Relaxed structures: I41md NbP(101) on I41/amd ThSiO4(110)

5 cells of NbP(101) on 3 of ThSiO4(110), with [1-1-1] along [1-1-1]; the film is strained by +0.3% and −3.6% in the plane and +1.4% along its normal. The learned potential PET-MAD placed the film on the substrate, for up to three pairs of terminations. DFT then relaxed up to 6 Å on each side of the interface, with the rest of the substrate held and the rest of the film rigid, and the same atoms of each slab alone.

The interface (40 Nb, 96 O, 40 P, 24 Si and 24 Th atoms), relaxed in r2SCAN+rVV10:
224
Lattice="5.9497 0 0 -1.7952 16.0812 0 0 0 48" pbc="T T F"
O 4.579 1.268 7.468
O 4.744 4.093 7.459
O 1.997 6.628 7.468
O 2.163 9.453 7.459
O -0.585 11.988 7.468
O -0.419 14.813 7.459
Si 4.659 2.683 8.272
Si 2.077 8.043 8.272
Si -0.504 13.404 8.272
Th 2.976 -0.001 8.428
Th 0.395 5.359 8.428
Th 3.763 10.719 8.428
O 3.292 2.389 9.211
O 0.073 2.984 9.215
O 0.711 7.75 9.211
O 3.441 8.345 9.215
O 4.079 13.11 9.211
O 0.86 13.705 9.215
O 1.335 0.383 9.994
O 2.029 4.983 10.001
O 4.703 5.743 9.994
O -0.552 10.343 10.001
O 2.121 11.104 9.994
O 2.816 15.703 10.001
Si 0 0.002 10.873
Th 1.686 2.683 10.867
Si 3.368 5.363 10.873
Th -0.896 8.043 10.867
Si 0.787 10.723 10.873
Th 2.472 13.403 10.867
O 5.761 1.354 11.762
O 3.56 4.014 11.766
O 3.18 6.714 11.762
O 0.978 9.374 11.766
O 0.598 12.075 11.762
O -1.603 14.735 11.766
O 2.783 1.359 12.492
O 0.583 4.004 12.489
O 0.201 6.719 12.492
O 3.951 9.364 12.489
O 3.569 12.079 12.492
O 1.37 14.725 12.489
Si 2.975 0 13.374
Th 4.659 2.68 13.374
Si 0.393 5.36 13.374
Th 2.077 8.041 13.374
Si 3.761 10.721 13.374
Th -0.504 13.401 13.374
O 4.285 0.41 14.265
O 5.033 4.95 14.265
O 1.703 5.77 14.265
O 2.451 10.311 14.265
O -0.878 11.131 14.265
O -0.131 15.671 14.265
O 0.374 2.27 15.001
O 2.994 3.09 15.001
O 3.742 7.631 15.001
O 0.413 8.45 15.001
O 1.16 12.991 15.001
O 3.781 13.811 15.001
Th 0 0 15.893
Si 1.684 2.68 15.893
Th 3.368 5.36 15.893
Si -0.898 8.041 15.893
Th 0.786 10.721 15.893
Si 2.47 13.401 15.893
O 1.883 1.322 16.784
O 1.485 4.038 16.784
O -0.698 6.682 16.784
O 4.853 9.399 16.784
O 2.67 12.043 16.784
O 2.271 14.759 16.784
O 4.858 1.322 17.52
O 4.46 4.038 17.52
O 2.276 6.682 17.52
O 1.878 9.399 17.52
O -0.305 12.043 17.52
O -0.704 14.759 17.52
Th 2.975 0 18.412
Si 4.659 2.68 18.412
Th 0.393 5.36 18.412
Si 2.077 8.041 18.412
Th 3.761 10.721 18.412
Si -0.504 13.401 18.412
O 3.349 2.27 19.303
O 0.019 3.09 19.303
O 0.767 7.631 19.303
O 3.387 8.45 19.303
O 4.135 12.991 19.303
O 0.806 13.811 19.303
O 1.31 0.41 20.039
O 2.058 4.95 20.039
O 4.678 5.77 20.039
O -0.524 10.311 20.039
O 2.097 11.131 20.039
O 2.844 15.671 20.039
Si 0 0 20.93
Th 1.684 2.68 20.93
Si 3.368 5.36 20.93
Th -0.898 8.041 20.93
Si 0.786 10.721 20.93
Th 2.47 13.401 20.93
O 5.754 1.362 21.807
O 3.574 4.001 21.802
O 3.185 6.715 21.831
O 0.994 9.363 21.83
O 0.57 12.076 21.816
O -1.61 14.717 21.805
O 1.369 14.741 22.484
O 2.762 1.373 22.555
O 0.621 4.019 22.599
O 0.236 6.72 22.575
O 3.963 9.354 22.622
O 3.534 12.049 22.59
Th 4.663 2.701 23.421
Th -0.558 13.4 23.412
Si 1.19 16.075 23.409
Si 0.408 5.374 23.499
Th 2.118 8.018 23.486
Si 3.739 10.713 23.507
O -0.164 15.638 24.237
O 4.307 0.402 24.282
O 5.026 4.982 24.365
O 1.72 5.791 24.41
O 2.431 10.313 24.411
O -0.922 11.124 24.428
O 1.112 13.114 24.885
O 0.335 2.27 25.034
O 3.01 3.194 24.994
O 0.451 8.386 25.027
O 3.692 13.803 25.178
O 3.814 7.656 25.282
Si 1.755 2.554 25.819
Th -1.716 16.067 25.912
Th 0.761 10.721 25.98
Si 2.241 13.636 25.957
Th 3.382 5.386 26.077
Si -0.704 7.872 26.077
O 2.007 1.146 26.496
O 1.555 3.854 26.828
O 2.109 15.056 26.754
O -0.621 6.437 26.863
O 1.905 12.399 26.981
O -0.459 9.076 27.164
P 2.062 6.954 28.375
P 2.833 10.1 28.438
P 1.1 3.794 28.512
P 3.939 13.422 28.526
P 0.179 0.601 28.753
Nb 2.287 15.377 28.946
Nb -0.183 5.868 28.968
Nb 0.644 9.073 29.03
Nb 4.911 2.701 29.125
Nb 1.657 12.262 29.092
Nb 1.972 1.858 29.883
Nb 2.831 5.024 29.85
Nb 3.631 8.225 29.87
Nb 4.513 11.435 29.851
Nb -0.568 14.72 29.905
P -0.119 7.545 30.826
P 4.129 1.089 30.851
P 4.997 4.392 30.879
P 0.734 10.773 30.851
P 1.582 13.976 30.868
P 1.213 0.313 31.744
P 2.03 3.531 31.72
P 2.865 6.729 31.704
P 3.706 9.938 31.7
P -1.385 13.152 31.711
Nb -0.112 2.39 32.245
Nb 0.729 5.615 32.268
Nb 1.567 8.807 32.256
Nb 2.417 12.025 32.262
Nb 3.24 15.249 32.265
Nb 2.915 1.56 33.05
Nb 3.735 4.774 33.048
Nb 4.577 7.981 33.034
Nb -0.534 11.195 33.04
Nb 0.299 14.42 33.047
P 5.063 0.878 34.141
P -0.056 4.095 34.141
P 0.775 7.311 34.141
P 1.606 10.527 34.141
P 2.437 13.743 34.141
P 2.103 0.051 34.921
P 2.934 3.267 34.921
P 3.765 6.483 34.921
P 4.596 9.7 34.921
P -0.523 12.916 34.921
Nb 0.807 2.134 35.494
Nb 1.638 5.35 35.494
Nb 2.469 8.566 35.494
Nb 3.3 11.783 35.494
Nb 4.131 14.999 35.494
Nb 3.796 1.301 36.285
Nb 4.627 4.517 36.285
Nb -0.492 7.733 36.285
Nb 0.339 10.949 36.285
Nb 1.17 14.166 36.285
P 0.015 0.623 37.356
P 0.846 3.84 37.356
P 1.677 7.056 37.356
P 2.508 10.272 37.356
P 3.339 13.488 37.356
P 3.835 3.013 38.195
P 4.666 6.229 38.195
P -0.453 9.445 38.195
P 0.378 12.661 38.195
P 1.209 15.878 38.195
Nb 1.666 1.891 38.75
Nb 2.497 5.107 38.75
Nb 3.328 8.323 38.75
Nb 4.159 11.54 38.75
Nb -0.96 14.756 38.75
Nb 4.756 1.032 39.407
Nb -0.363 4.248 39.407
Nb 0.468 7.465 39.407
Nb 1.299 10.681 39.407
Nb 2.13 13.897 39.407
P 0.765 0.375 40.628
P 1.596 3.591 40.628
P 2.427 6.808 40.628
P 3.258 10.024 40.628
P 4.089 13.24 40.628

The strained slab of I41md NbP(101) alone (40 Nb and 40 P atoms), relaxed in r2SCAN+rVV10:
80
Lattice="5.9497 0 0 -1.7952 16.0812 0 0 0 25.6" pbc="T T F"
P 0.321 0.588 6.767
P 1.152 3.804 6.767
P 1.982 7.02 6.767
P 2.813 10.236 6.767
P 3.644 13.453 6.767
Nb 4.993 2.648 7.31
Nb -0.125 5.864 7.31
Nb 0.706 9.08 7.31
Nb 1.536 12.296 7.31
Nb 2.367 15.513 7.31
Nb 2.013 1.853 8.067
Nb 2.844 5.069 8.067
Nb 3.675 8.286 8.067
Nb 4.506 11.502 8.067
Nb -0.613 14.718 8.067
P 4.17 1.154 9.098
P 5.001 4.37 9.098
P -0.118 7.586 9.098
P 0.713 10.802 9.098
P 1.544 14.019 9.098
P 1.23 0.33 9.928
P 2.061 3.546 9.928
P 2.892 6.762 9.928
P 3.723 9.979 9.928
P -1.396 13.195 9.928
Nb -0.082 2.418 10.472
Nb 0.749 5.634 10.472
Nb 1.58 8.85 10.472
Nb 2.411 12.067 10.472
Nb 3.242 15.283 10.472
Nb 2.93 1.586 11.265
Nb 3.76 4.802 11.265
Nb 4.591 8.018 11.265
Nb -0.527 11.235 11.265
Nb 0.303 14.451 11.265
P 5.077 0.911 12.363
P -0.042 4.127 12.363
P 0.789 7.344 12.363
P 1.62 10.56 12.363
P 2.451 13.776 12.363
P 2.117 0.084 13.143
P 2.948 3.3 13.143
P 3.779 6.516 13.143
P 4.61 9.732 13.143
P -0.509 12.949 13.143
Nb 0.821 2.167 13.715
Nb 1.652 5.383 13.715
Nb 2.483 8.599 13.715
Nb 3.314 11.815 13.715
Nb 4.145 15.032 13.715
Nb 3.81 1.333 14.507
Nb 4.641 4.55 14.507
Nb -0.478 7.766 14.507
Nb 0.353 10.982 14.507
Nb 1.184 14.198 14.507
P 0.029 0.656 15.578
P 0.86 3.872 15.578
P 1.691 7.089 15.578
P 2.522 10.305 15.578
P 3.353 13.521 15.578
P 3.849 3.045 16.417
P 4.68 6.261 16.417
P -0.439 9.478 16.417
P 0.392 12.694 16.417
P 1.223 15.91 16.417
Nb 1.68 1.923 16.972
Nb 2.511 5.14 16.972
Nb 3.342 8.356 16.972
Nb 4.172 11.572 16.972
Nb -0.946 14.788 16.972
Nb 4.77 1.065 17.629
Nb -0.349 4.281 17.629
Nb 0.482 7.497 17.629
Nb 1.313 10.714 17.629
Nb 2.144 13.93 17.629
P 0.779 0.408 18.85
P 1.61 3.624 18.85
P 2.441 6.84 18.85
P 3.272 10.057 18.85
P 4.103 13.273 18.85

The interface (40 Nb, 96 O, 40 P, 24 Si and 24 Th atoms), relaxed in r2SCAN+rVV10:
224
Lattice="5.9497 0 0 -1.7952 16.0812 0 0 0 46.08" pbc="T T F"
O 4.579 1.268 6.799
O 4.744 4.093 6.79
O 1.997 6.628 6.799
O 2.163 9.453 6.79
O -0.585 11.988 6.799
O -0.419 14.813 6.79
Si 4.659 2.683 7.603
Si 2.077 8.043 7.603
Si -0.504 13.404 7.603
Th 2.976 -0.001 7.758
Th 0.395 5.359 7.758
Th 3.763 10.719 7.758
O 3.292 2.389 8.542
O 0.073 2.984 8.546
O 0.711 7.75 8.542
O 3.441 8.345 8.546
O 4.079 13.11 8.542
O 0.86 13.705 8.546
O 1.335 0.383 9.325
O 2.029 4.983 9.332
O 4.703 5.743 9.325
O -0.552 10.343 9.332
O 2.121 11.104 9.325
O 2.816 15.703 9.332
Si 0 0.002 10.204
Th 1.686 2.683 10.198
Si 3.368 5.363 10.204
Th -0.896 8.043 10.198
Si 0.787 10.723 10.204
Th 2.472 13.403 10.198
O 5.761 1.354 11.093
O 3.56 4.014 11.097
O 3.18 6.714 11.093
O 0.978 9.374 11.097
O 0.598 12.075 11.093
O -1.603 14.735 11.097
O 2.783 1.359 11.823
O 0.583 4.004 11.82
O 0.201 6.719 11.823
O 3.951 9.364 11.82
O 3.569 12.079 11.823
O 1.37 14.725 11.82
Si 2.975 0 12.705
Th 4.659 2.68 12.705
Si 0.393 5.36 12.705
Th 2.077 8.041 12.705
Si 3.761 10.721 12.705
Th -0.504 13.401 12.705
O 4.285 0.41 13.596
O 5.033 4.95 13.596
O 1.703 5.77 13.596
O 2.451 10.311 13.596
O -0.878 11.131 13.596
O -0.131 15.671 13.596
O 0.374 2.27 14.332
O 2.994 3.09 14.332
O 3.742 7.631 14.332
O 0.413 8.45 14.332
O 1.16 12.991 14.332
O 3.781 13.811 14.332
Th 0 0 15.224
Si 1.684 2.68 15.224
Th 3.368 5.36 15.224
Si -0.898 8.041 15.224
Th 0.786 10.721 15.224
Si 2.47 13.401 15.224
O 1.883 1.322 16.115
O 1.485 4.038 16.115
O -0.698 6.682 16.115
O 4.853 9.399 16.115
O 2.67 12.043 16.115
O 2.271 14.759 16.115
O 4.858 1.322 16.851
O 4.46 4.038 16.851
O 2.276 6.682 16.851
O 1.878 9.399 16.851
O -0.305 12.043 16.851
O -0.704 14.759 16.851
Th 2.975 0 17.742
Si 4.659 2.68 17.742
Th 0.393 5.36 17.742
Si 2.077 8.041 17.742
Th 3.761 10.721 17.742
Si -0.504 13.401 17.742
O 3.349 2.27 18.634
O 0.019 3.09 18.634
O 0.767 7.631 18.634
O 3.387 8.45 18.634
O 4.135 12.991 18.634
O 0.806 13.811 18.634
O 1.31 0.41 19.37
O 2.058 4.95 19.37
O 4.678 5.77 19.37
O -0.524 10.311 19.37
O 2.097 11.131 19.37
O 2.844 15.671 19.37
Si 0 0 20.261
Th 1.684 2.68 20.261
Si 3.368 5.36 20.261
Th -0.898 8.041 20.261
Si 0.786 10.721 20.261
Th 2.47 13.401 20.261
O 5.749 1.361 21.135
O 3.575 3.994 21.14
O 0.585 12.079 21.146
O 3.173 6.726 21.152
O 0.985 9.369 21.162
O -1.613 14.729 21.156
O 2.757 1.347 21.925
O 0.637 4.001 21.868
O 0.182 6.746 21.867
O 3.557 12.059 21.927
O 1.349 14.728 21.885
O 3.951 9.365 21.951
Th 4.676 2.639 22.748
Si 0.412 5.376 22.723
Th 2.086 8.088 22.815
Th -0.526 13.39 22.772
Si 1.167 16.063 22.815
Si 3.744 10.72 22.853
O 1.752 5.834 23.547
O 5.046 4.928 23.58
O 4.316 0.372 23.657
O 2.407 10.333 23.726
O -0.13 15.653 23.737
O -0.9 11.098 23.768
O 1.086 13.018 24.328
O 0.391 2.11 24.371
O 3.079 2.99 24.399
O 3.78 13.749 24.424
O 0.475 8.443 24.545
O 3.782 7.755 24.569
Th 3.385 5.382 25.14
Si 1.638 2.795 25.169
Si 2.378 13.436 25.261
Th 4.102 15.977 25.345
Th 0.756 10.744 25.393
Si -0.775 7.885 25.491
O 1.37 4.24 25.74
O 2.289 14.863 26.031
O -0.704 6.406 26.125
O 2.367 12.09 26.157
O 1.836 1.553 26.298
O -0.69 9.039 26.666
P 2.821 6.841 27.749
P -1.115 11.588 27.683
P -0.309 14.527 27.715
P 3.101 4.601 27.836
P 2.366 1.554 27.867
P 5.487 0.725 28.43
P 1.962 10.293 28.523
P 0.321 3.93 28.584
P 2.855 13.589 28.717
P 0.982 7.235 28.76
Nb -0.3 9.399 28.788
Nb 1.504 15.651 29.038
Nb 4.149 2.806 29.129
Nb 4.885 5.94 29.087
Nb 0.664 12.528 29.062
Nb 1.148 1.98 29.909
Nb 1.958 5.214 29.948
Nb 2.788 8.418 29.949
Nb 3.663 11.601 29.869
Nb -1.437 14.866 29.919
P 4.986 7.789 30.87
P -0.123 10.952 30.917
P 3.313 1.274 30.958
P 4.14 4.515 30.985
P 0.699 14.173 30.963
P 0.362 0.472 31.793
P 1.184 3.702 31.811
P 2.028 6.923 31.817
P 2.852 10.126 31.788
P 3.702 13.324 31.778
Nb 5 2.556 32.33
Nb -0.123 5.804 32.311
Nb 0.718 9.001 32.307
Nb 1.551 12.209 32.315
Nb 2.392 15.42 32.328
Nb 2.074 1.729 33.118
Nb 2.905 4.946 33.118
Nb 3.736 8.162 33.118
Nb 4.566 11.378 33.118
Nb -0.552 14.594 33.118
P 4.224 1.053 34.213
P 5.055 4.27 34.213
P -0.064 7.486 34.213
P 0.767 10.702 34.213
P 1.598 13.918 34.213
P 1.336 0.212 35.007
P 2.166 3.428 35.007
P 2.997 6.644 35.007
P 3.828 9.861 35.007
P -1.29 13.077 35.007
Nb 0.01 2.301 35.523
Nb 0.84 5.517 35.523
Nb 1.671 8.733 35.523
Nb 2.502 11.949 35.523
Nb 3.333 15.166 35.523
Nb 2.99 1.471 36.411
Nb 3.821 4.687 36.411
Nb 4.652 7.903 36.411
Nb -0.467 11.12 36.411
Nb 0.364 14.336 36.411
P 5.197 0.785 37.349
P 0.078 4.001 37.349
P 0.909 7.217 37.349
P 1.74 10.433 37.349
P 2.571 13.65 37.349
P 3.01 3.188 38.39
P 3.841 6.404 38.39
P 4.672 9.621 38.39
P -0.447 12.837 38.39
P 0.384 16.053 38.39
Nb 0.804 2.085 38.742
Nb 1.635 5.302 38.742
Nb 2.466 8.518 38.742
Nb 3.296 11.734 38.742
Nb 4.127 14.95 38.742
Nb 4.069 1.18 39.407
Nb 4.9 4.396 39.407
Nb -0.219 7.612 39.407
Nb 0.612 10.828 39.407
Nb 1.443 14.045 39.407

The strained slab of I41md NbP(101) alone (40 Nb and 40 P atoms), relaxed in r2SCAN+rVV10:
80
Lattice="5.9497 0 0 -1.7952 16.0812 0 0 0 25.6" pbc="T T F"
P 2.264 1.55 6.991
P 3.094 4.766 6.991
P 3.925 7.983 6.991
P -1.193 11.199 6.991
P -0.362 14.415 6.991
P 5.408 0.695 7.743
P 0.289 3.912 7.743
P 1.12 7.128 7.743
P 1.951 10.344 7.743
P 2.782 13.56 7.743
Nb 4.055 2.804 8.248
Nb 4.886 6.02 8.247
Nb -0.233 9.236 8.247
Nb 0.598 12.452 8.247
Nb 1.429 15.668 8.247
Nb 1.118 1.962 9.084
Nb 1.949 5.178 9.084
Nb 2.78 8.394 9.084
Nb 3.611 11.61 9.084
Nb -1.508 14.827 9.084
P 3.289 1.285 10.16
P 4.12 4.502 10.16
P 4.951 7.718 10.16
P -0.168 10.934 10.16
P 0.663 14.15 10.16
P 0.34 0.454 11.002
P 1.171 3.67 11.002
P 2.002 6.886 11.002
P 2.832 10.102 11.002
P 3.663 13.319 11.002
Nb 4.979 2.541 11.546
Nb -0.14 5.757 11.546
Nb 0.691 8.973 11.546
Nb 1.522 12.189 11.546
Nb 2.353 15.406 11.546
Nb 2.035 1.71 12.338
Nb 2.866 4.926 12.338
Nb 3.697 8.143 12.338
Nb 4.528 11.359 12.338
Nb -0.591 14.575 12.338
P 4.186 1.034 13.433
P 5.017 4.25 13.433
P -0.102 7.467 13.433
P 0.729 10.683 13.433
P 1.56 13.899 13.433
P 1.297 0.193 14.227
P 2.128 3.409 14.227
P 2.959 6.625 14.227
P 3.79 9.841 14.227
P -1.329 13.058 14.227
Nb -0.029 2.281 14.744
Nb 0.802 5.498 14.744
Nb 1.633 8.714 14.744
Nb 2.464 11.93 14.744
Nb 3.295 15.146 14.744
Nb 2.952 1.451 15.631
Nb 3.783 4.668 15.631
Nb 4.614 7.884 15.631
Nb -0.505 11.1 15.631
Nb 0.326 14.316 15.631
P 5.159 0.765 16.57
P 0.04 3.982 16.57
P 0.871 7.198 16.57
P 1.701 10.414 16.57
P 2.532 13.63 16.57
P 2.972 3.169 17.611
P 3.803 6.385 17.611
P 4.633 9.602 17.611
P -0.485 12.818 17.611
P 0.346 16.034 17.611
Nb 0.765 2.066 17.962
Nb 1.596 5.282 17.962
Nb 2.427 8.499 17.962
Nb 3.258 11.715 17.962
Nb 4.089 14.931 17.962
Nb 4.03 1.16 18.627
Nb 4.861 4.377 18.627
Nb -0.258 7.593 18.627
Nb 0.573 10.809 18.627
Nb 1.404 14.025 18.627
